Relaxed point defects in CoIr8 (I4/mmm)

Each is one defect in a periodic cell, named by the atoms that it adds and removes. Nearby atoms may have rearranged, and its site needn't be the most stable one. Unless it was free, the lattice is the bulk crystal's, which may come from another functional.

Pb in place of one Co atom (Co7Ir64Pb, net moment 0.9 μB), relaxed in r2SCAN:
72
Lattice="0 -8.0963 -7.6387 8.0963 0 -7.6387 16.1926 -16.1926 -15.2773" pbc="T T T"
Ir 22.895 -22.895 -28.584
Ir 21.579 -21.579 -26.724
Co 20.241 -20.241 -24.828
Ir 18.892 -18.892 -22.916
Ir 14.824 -20.231 -21.007
Ir 17.561 -20.231 -21.007
Ir 20.231 -17.561 -21.007
Ir 14.847 -17.538 -21.007
Ir 17.538 -17.538 -21.007
Ir 14.847 -14.847 -21.007
Ir 17.538 -14.847 -21.007
Ir 20.231 -14.824 -21.007
Ir 13.483 -18.902 -19.108
Ir 16.193 -18.881 -19.107
Ir 13.505 -16.193 -19.107
Co 16.193 -16.193 -19.103
Ir 18.881 -16.193 -19.107
Ir 13.483 -13.483 -19.108
Ir 16.193 -13.505 -19.107
Ir 18.902 -13.483 -19.108
Ir 12.135 -17.561 -17.186
Ir 14.799 -17.587 -17.248
Ir 12.135 -14.824 -17.186
Ir 14.799 -14.799 -17.248
Ir 17.587 -14.799 -17.248
Co 12.144 -12.144 -17.189
Ir 14.824 -12.135 -17.186
Ir 17.561 -12.135 -17.186
Ir 10.752 -16.193 -15.277
Ir 13.416 -16.193 -15.277
Ir 10.796 -13.493 -15.277
Ir 13.488 -13.488 -15.277
Ir 16.193 -13.416 -15.277
Ir 10.801 -10.801 -15.277
Ir 13.493 -10.796 -15.277
Ir 16.193 -10.752 -15.277
Ir 6.728 -12.154 -13.368
Ir 9.465 -12.154 -13.368
Co 12.144 -12.144 -13.366
Ir 12.154 -9.465 -13.368
Ir 12.154 -6.728 -13.368
Ir 6.702 -9.49 -13.306
Ir 9.49 -9.49 -13.306
Ir 9.49 -6.702 -13.306
Co 8.096 -8.096 -11.452
Ir 5.387 -10.806 -11.447
Ir 8.096 -10.784 -11.448
Ir 10.806 -10.806 -11.447
Ir 5.408 -8.096 -11.448
Ir 10.784 -8.096 -11.448
Ir 8.096 -5.408 -11.448
Ir 10.806 -5.387 -11.447
Ir 4.058 -9.465 -9.548
Ir 6.75 -9.442 -9.548
Ir 9.442 -9.442 -9.548
Ir 6.75 -6.75 -9.548
Ir 9.442 -6.75 -9.548
Ir 4.058 -6.728 -9.548
Ir 6.728 -4.058 -9.548
Ir 9.465 -4.058 -9.548
Ir 2.776 -8.096 -7.639
Ir 5.441 -8.096 -7.639
Co 8.096 -8.096 -7.639
Ir 2.705 -5.391 -7.639
Ir 5.397 -5.397 -7.639
Ir 8.096 -5.441 -7.639
Ir 8.096 -2.776 -7.639
Ir 5.391 -2.705 -7.639
Co 4.048 -4.048 -5.727
Ir 2.709 -2.709 -3.83
Ir 1.394 -1.394 -1.971
Pb 0 0 0

Pb in place of one Ir atom (Co8Ir63Pb, net moment 0.6 μB), relaxed in r2SCAN:
72
Lattice="0 -8.0963 -7.6387 8.0963 0 -7.6387 16.1926 -16.1926 -15.2773" pbc="T T T"
Ir 22.938 -22.947 -28.65
Ir 21.594 -21.587 -26.743
Co 20.294 -20.188 -24.916
Ir 16.195 -18.882 -22.916
Ir 18.873 -18.809 -22.916
Ir 14.815 -20.24 -21.009
Ir 17.508 -20.208 -20.963
Ir 20.247 -17.554 -21.008
Ir 14.842 -17.543 -21.009
Ir 17.533 -17.529 -21.002
Ir 14.856 -14.853 -21.002
Ir 17.546 -14.839 -21
Ir 20.237 -14.825 -21.004
Ir 13.492 -18.893 -19.1
Ir 16.187 -18.872 -19.091
Ir 13.513 -16.198 -19.091
Co 16.191 -16.194 -19.098
Ir 18.88 -16.197 -19.099
Ir 13.498 -13.49 -19.089
Ir 16.188 -13.505 -19.099
Ir 18.894 -13.491 -19.088
Ir 12.151 -17.554 -17.186
Ir 14.842 -17.543 -17.196
Ir 14.842 -14.851 -17.182
Ir 17.502 -14.884 -17.242
Ir 12.141 -14.825 -17.189
Co 12.137 -12.152 -17.19
Ir 14.815 -12.144 -17.184
Ir 17.508 -12.111 -17.231
Ir 10.776 -16.176 -15.277
Ir 13.502 -16.189 -15.277
Ir 8.113 -13.513 -15.277
Ir 10.797 -13.492 -15.277
Ir 13.479 -13.494 -15.277
Ir 16.128 -13.515 -15.277
Ir 8.1 -10.787 -15.277
Ir 10.795 -10.81 -15.277
Ir 13.487 -10.802 -15.277
Ir 10.774 -8.16 -15.277
Co 12.137 -12.152 -13.365
Ir 6.735 -12.138 -13.369
Ir 9.464 -12.148 -13.365
Ir 12.145 -9.474 -13.371
Ir 6.746 -9.447 -13.359
Ir 9.438 -9.447 -13.373
Ir 9.405 -6.787 -13.313
Ir 12.177 -6.781 -13.324
Ir 5.396 -10.797 -11.455
Ir 8.091 -10.776 -11.464
Ir 10.799 -10.791 -11.465
Ir 5.417 -8.102 -11.464
Co 8.095 -8.098 -11.456
Ir 10.784 -8.1 -11.455
Ir 8.092 -5.409 -11.455
Ir 10.798 -5.395 -11.466
Ir 9.436 -9.432 -9.553
Ir 4.081 -6.781 -9.592
Ir 6.76 -6.756 -9.553
Ir 9.45 -6.743 -9.555
Ir 9.464 -4.052 -9.551
Ir 4.048 -9.474 -9.545
Ir 6.745 -9.447 -9.546
Ir 6.735 -4.042 -9.547
Ir 5.407 -8.094 -7.639
Co 8.097 -8.096 -7.639
Ir 5.48 -5.416 -7.639
Pb 2.751 -5.346 -7.639
Ir 5.392 -2.704 -7.639
Co 4.101 -3.995 -5.639
Ir 2.702 -2.695 -3.812
Ir 1.342 -1.351 -1.905
Co -0.001 -0.001 0
